Relaxed structures from a DFT study of these cases:
- I in place of one Ta atom in the top plane of the Ta(110) surface
- I in place of one Ta atom 2.2 Å below the Ta(110) surface
- I in place of one Ta atom 4.6 Å below the Ta(110) surface

They can include metastable forms, forms that only their symmetry keeps from distorting, and reference structures, such as a clean host or a free molecule. Many lattices were held, and may come from another functional. Learned potentials proposed many of the starting structures, and made any amorphous part.

A slab (1 I and 47 Ta atoms), relaxed in rev-vdW-DF2 with the first 16 atoms held:
48
Lattice="8.0841 0 0 -2.6947 7.6218 0 0 0 25.2" pbc="T T F"
Ta 4.042 0 5.5
Ta 6.737 0.953 5.5
Ta 1.347 1.906 5.5
Ta 4.042 2.858 5.5
Ta -1.347 3.811 5.5
Ta 1.347 4.764 5.5
Ta 4.042 5.716 5.5
Ta -1.347 6.669 5.5
Ta 0 0 7.834
Ta 2.695 0.953 7.834
Ta 5.389 1.906 7.834
Ta 0 2.858 7.834
Ta 2.695 3.811 7.834
Ta 5.389 4.764 7.834
Ta 0 5.716 7.834
Ta 2.695 6.669 7.834
Ta 4.035 0.004 10.136
Ta 4.045 5.713 10.144
Ta 6.732 0.948 10.152
Ta 1.341 1.908 10.161
Ta 4.044 2.86 10.156
Ta -1.34 3.804 10.154
Ta 1.349 4.768 10.152
Ta -1.35 6.665 10.156
Ta 0.013 0.007 12.49
Ta 2.686 0.956 12.492
Ta 5.391 1.916 12.498
Ta -0.004 2.858 12.541
Ta 2.689 3.792 12.49
Ta 5.402 4.752 12.502
Ta -0.013 5.707 12.498
Ta 2.696 6.666 12.466
Ta 4.033 0.004 14.812
Ta 6.716 0.918 14.804
Ta 4.036 2.858 14.805
Ta 1.37 4.791 14.804
Ta 4.047 5.71 14.822
Ta -1.352 6.671 14.805
Ta 1.339 1.908 14.889
Ta -1.339 3.802 14.941
Ta 8.071 0.017 17.003
Ta 5.391 1.925 16.96
Ta 2.672 3.814 17.003
Ta -0.021 5.703 16.96
Ta 2.806 0.871 17.112
Ta 5.258 4.854 17.107
Ta 2.693 6.668 17.075
I 0.931 2.199 18.866

A slab (1 I and 47 Ta atoms), relaxed in rev-vdW-DF2 with the first 16 atoms held:
48
Lattice="8.0841 0 0 -2.6947 7.6218 0 0 0 25.2" pbc="T T F"
Ta 4.042 0 5.5
Ta 6.737 0.953 5.5
Ta 1.347 1.906 5.5
Ta 4.042 2.858 5.5
Ta -1.347 3.811 5.5
Ta 1.347 4.764 5.5
Ta 4.042 5.716 5.5
Ta -1.347 6.669 5.5
Ta 0 0 7.834
Ta 2.695 0.953 7.834
Ta 5.389 1.906 7.834
Ta 0 2.858 7.834
Ta 2.695 3.811 7.834
Ta 5.389 4.764 7.834
Ta 0 5.716 7.834
Ta 2.695 6.669 7.834
Ta 1.348 1.906 10.137
Ta 6.714 3.828 10.136
Ta 1.371 7.606 10.136
Ta 6.74 0.956 10.16
Ta 4.04 2.856 10.16
Ta 1.346 4.761 10.16
Ta 4.042 5.717 10.161
Ta -1.346 6.673 10.16
Ta 2.756 0.91 12.407
Ta -0.06 2.902 12.407
Ta 5.39 1.907 12.508
Ta 2.701 3.82 12.508
Ta 5.372 4.777 12.519
Ta 0.001 5.717 12.508
Ta 2.713 6.658 12.519
Ta 5.385 7.615 12.508
I 1.347 1.906 14.67
Ta 4.045 -0.001 14.838
Ta 6.735 3.813 14.838
Ta 6.692 0.936 14.9
Ta 4.088 2.877 14.9
Ta 1.35 4.813 14.9
Ta 4.043 5.717 14.891
Ta -1.348 6.621 14.9
Ta 2.741 0.921 17.085
Ta -0.044 2.891 17.085
Ta 5.395 4.761 17.137
Ta 2.689 6.674 17.137
Ta 5.39 1.906 17.158
Ta 2.736 3.869 17.165
Ta 0 5.717 17.158
Ta 5.349 7.565 17.165

A slab (1 I and 47 Ta atoms), relaxed in rev-vdW-DF2 with the first 16 atoms held:
48
Lattice="8.0841 0 0 -2.6947 7.6218 0 0 0 25.2" pbc="T T F"
Ta 4.042 0 5.5
Ta 6.737 0.953 5.5
Ta 1.347 1.906 5.5
Ta 4.042 2.858 5.5
Ta -1.347 3.811 5.5
Ta 1.347 4.764 5.5
Ta 4.042 5.716 5.5
Ta -1.347 6.669 5.5
Ta 0 0 7.834
Ta 2.695 0.953 7.834
Ta 5.389 1.906 7.834
Ta 0 2.858 7.834
Ta 2.695 3.811 7.834
Ta 5.389 4.764 7.834
Ta 0 5.716 7.834
Ta 2.695 6.669 7.834
Ta 6.769 0.929 10.097
Ta 4.009 2.881 10.097
Ta -1.332 3.833 10.145
Ta 1.331 7.599 10.145
Ta 1.347 1.905 10.162
Ta 1.347 4.763 10.169
Ta 4.042 5.716 10.162
Ta -1.347 6.669 10.169
Ta 2.629 0.929 12.533
I 5.389 1.904 12.472
Ta 0.064 2.882 12.534
Ta 2.693 3.811 12.521
Ta 5.39 4.832 12.534
Ta 0 5.716 12.525
Ta 2.694 6.599 12.533
Ta -2.694 7.62 12.521
Ta 6.754 0.941 14.933
Ta 1.347 1.905 14.881
Ta 4.025 2.87 14.933
Ta -1.339 3.823 14.893
Ta 1.349 4.763 14.867
Ta 4.042 5.716 14.881
Ta -1.349 6.67 14.867
Ta 1.339 7.61 14.893
Ta 2.7 0.95 17.12
Ta 5.389 1.905 17.127
Ta -0.006 2.86 17.12
Ta 2.675 3.825 17.137
Ta 5.393 4.759 17.12
Ta 0 5.716 17.138
Ta 2.69 6.674 17.12
Ta -2.675 7.608 17.137
